Relaxed structures: Y2SiMoO8

One point defect at a time was put into Y2SiMoO8: Y vacancy (site 1 of 2); Mo-on-Y antisite (site 1 of 2); Mo interstitial. The perfect cell has 24 atoms. Its lattice was held, and the atoms relaxed.

Y2SiMoO8 (C2), relaxed in r2SCAN (VASP):
{"group": "C2", "cell": {"a": 7.121, "b": 10.996, "c": 5.036, "beta": 135.0}, "sites": [["Mo", "2a", 0, 0.4997, 0], ["O", "4c", 0.1499, 0.4194, 0.4179], ["O", "4c", 0.1571, 0.8325, 0.8849], ["O", "4c", 0.2281, 0.6676, 0.5714], ["O", "4c", 0.2325, 0.0806, 0.8821], ["Si", "2b", 0, 0.75, 0.5], ["Y", "2a", 0, 0.0001, 0], ["Y", "2b", 0, 0.25, 0.5]]}

Y2SiMoO8 (started in C2), relaxed in PBEsol (VASP) (doubtful: it relaxed to a cell whose proportions differ from the given one's by over 8%):
{"group": "I-4", "cell": {"a": 5.017, "c": 10.91}, "sites": [["Mo", "2a", 0, 0, 0], ["O", "8g", 0.1523, 0.2679, 0.0814], ["O", "8g", 0.1598, 0.729, 0.6665], ["Si", "2d", 0, 0.5, 0.75], ["Y", "2b", 0, 0, 0.5], ["Y", "2c", 0, 0.5, 0.25]]}

A neutral Y vacancy (site 1 of 2) in Y2SiMoO8 (C2), 24-atom cell, spin-polarized, relaxed in r2SCAN (VASP):
23
Lattice="-2.5178 -2.5178 5.4978 2.5178 2.5178 5.4978 -5.0356 5.0356 0" pbc="T T T"
O -0.842 1.456 1.931
O -4.193 3.58 1.931
Si -4.945 2.394 2.797
Si -0.091 2.642 2.797
O 0.865 1.529 3.522
O -5.9 3.506 3.522
O -3.816 1.673 3.719
O -1.22 3.362 3.719
O -1.495 0.757 4.623
O -3.541 4.279 4.623
Mo 0 0 5.333
Y -2.518 2.518 5.546
O 0.629 1.25 6.369
O -4.282 1.277 6.435
O -5.664 3.786 6.369
O -0.754 3.758 6.435
O -1.808 1.262 7.446
O -3.227 3.773 7.446
Y 0.049 2.453 8.235
Y -5.085 2.582 8.235
O -1.258 1.698 10.003
O -3.778 3.338 10.003
Mo -2.518 2.518 10.905

A neutral Y vacancy (site 1 of 2) in Y2SiMoO8 (C2), 24-atom cell, spin-polarized, relaxed in PBEsol (VASP) (doubtful: it relaxed to a cell whose proportions differ from the given one's by over 8%):
23
Lattice="-2.5083 -2.5083 5.4548 2.5083 2.5083 5.4548 -5.0165 5.0165 0" pbc="T T T"
O -0.87 1.463 1.907
O -4.147 3.553 1.907
Si -4.924 2.379 2.776
Si -0.092 2.637 2.776
O 0.852 1.499 3.51
O -5.868 3.517 3.51
O -3.81 1.638 3.721
O -1.207 3.378 3.721
O -1.499 0.761 4.581
O -3.518 4.256 4.581
Mo 0 0 5.28
Y -2.508 2.508 5.506
O 0.639 1.249 6.316
O -5.656 3.768 6.316
O -4.253 1.264 6.392
O -0.763 3.752 6.392
O -1.78 1.263 7.377
O -3.236 3.754 7.377
Y 0.049 2.452 8.164
Y -5.066 2.565 8.164
O -1.248 1.663 9.917
O -3.769 3.354 9.917
Mo -2.508 2.508 10.807

A neutral Mo-on-Y antisite (site 1 of 2) in Y2SiMoO8 (C2), 24-atom cell, spin-polarized, relaxed in r2SCAN (VASP):
24
Lattice="-2.5178 -2.5178 5.4978 2.5178 2.5178 5.4978 -5.0356 5.0356 0" pbc="T T T"
O -0.848 1.49 2.037
O -4.188 3.546 2.037
Y -2.38 0.051 2.716
Y -2.655 4.985 2.716
O 1.255 1.812 3.603
O -6.291 3.224 3.603
O -4.045 1.521 3.716
O -0.991 3.515 3.716
O -1.232 0.782 4.653
O -3.803 4.254 4.653
Y -2.518 2.518 5.536
Mo 0 0 5.68
O -4.301 1.327 6.35
O 0.927 1.443 6.32
O -5.963 3.593 6.32
O -0.734 3.709 6.35
O -1.618 1.151 7.288
O -3.418 3.884 7.288
Si -2.471 0.097 8.266
Si -2.564 4.938 8.266
O -1.02 1.726 10.18
O -4.015 3.31 10.18
Mo 0 0 10.579
Mo -2.518 2.518 10.888

A neutral Mo-on-Y antisite (site 1 of 2) in Y2SiMoO8 (C2), 24-atom cell, spin-polarized, relaxed in PBEsol (VASP) (doubtful: it relaxed to a cell whose proportions differ from the given one's by over 8%):
24
Lattice="-2.5083 -2.5083 5.4548 2.5083 2.5083 5.4548 -5.0165 5.0165 0" pbc="T T T"
O -0.833 1.492 2.033
O -4.184 3.524 2.033
Y -2.342 0.055 2.696
Y -2.675 4.961 2.696
O 1.298 1.819 3.579
O -6.314 3.197 3.579
O -4.069 1.449 3.683
O -0.948 3.568 3.683
O -1.223 0.783 4.623
O -3.793 4.233 4.623
Y -2.508 2.508 5.489
Mo 0 0 5.701
O 0.993 1.512 6.208
O -6.009 3.505 6.208
O -4.274 1.32 6.301
O -0.742 3.696 6.301
O -1.544 1.139 7.208
O -3.472 3.877 7.208
Si -2.43 0.113 8.205
Si -2.587 4.903 8.205
O -0.967 1.688 10.123
O -4.049 3.329 10.123
Mo 0 0 10.548
Mo -2.508 2.508 10.769

A neutral Mo interstitial in Y2SiMoO8 (C2), 24-atom cell, spin-polarized, relaxed in r2SCAN (VASP):
25
Lattice="-2.5178 -2.5178 5.4978 2.5178 2.5178 5.4978 -5.0356 5.0356 0" pbc="T T T"
Y 0 0 0.139
O -0.745 1.358 1.995
Mo -2.518 2.518 1.977
O -4.291 3.678 1.995
O -3.846 1.649 3.544
O -1.189 3.386 3.544
O 1.095 1.745 3.789
O -6.13 3.29 3.789
O -1.416 0.833 4.598
O -3.62 4.202 4.598
Mo 0 0 5.371
Y -2.518 2.518 5.587
O -4.289 1.408 6.277
O -0.746 3.628 6.277
O 0.808 1.274 6.425
O -5.843 3.761 6.425
O -1.719 1.171 7.416
O -3.317 3.864 7.416
Si -2.436 0.029 8.312
Y 0.07 2.25 8.291
Y -5.106 2.786 8.291
Si -2.6 5.007 8.312
O -0.979 1.649 10.122
O -4.057 3.387 10.122
Mo -2.518 2.518 10.629

A neutral Mo interstitial in Y2SiMoO8 (C2), 24-atom cell, spin-polarized, relaxed in PBEsol (VASP) (doubtful: it relaxed to a cell whose proportions differ from the given one's by over 8%):
25
Lattice="-2.5083 -2.5083 5.4548 2.5083 2.5083 5.4548 -5.0165 5.0165 0" pbc="T T T"
Y 0 0 0.122
O -0.739 1.321 1.973
Mo -2.508 2.508 2.009
O -4.278 3.696 1.973
O -3.839 1.64 3.551
O -1.178 3.377 3.551
O 1.095 1.712 3.772
O -6.112 3.305 3.772
O -1.396 0.834 4.549
O -3.621 4.182 4.549
Mo 0 0 5.326
Y -2.508 2.508 5.542
O -4.249 1.379 6.241
O -0.768 3.638 6.241
O 0.796 1.253 6.367
O -5.813 3.763 6.367
O -1.705 1.164 7.334
O -3.311 3.852 7.334
Si -2.428 0.019 8.242
Y 0.055 2.276 8.217
Y -5.072 2.74 8.217
Si -2.588 4.998 8.242
O -0.977 1.634 10.029
O -4.04 3.383 10.029
Mo -2.508 2.508 10.559
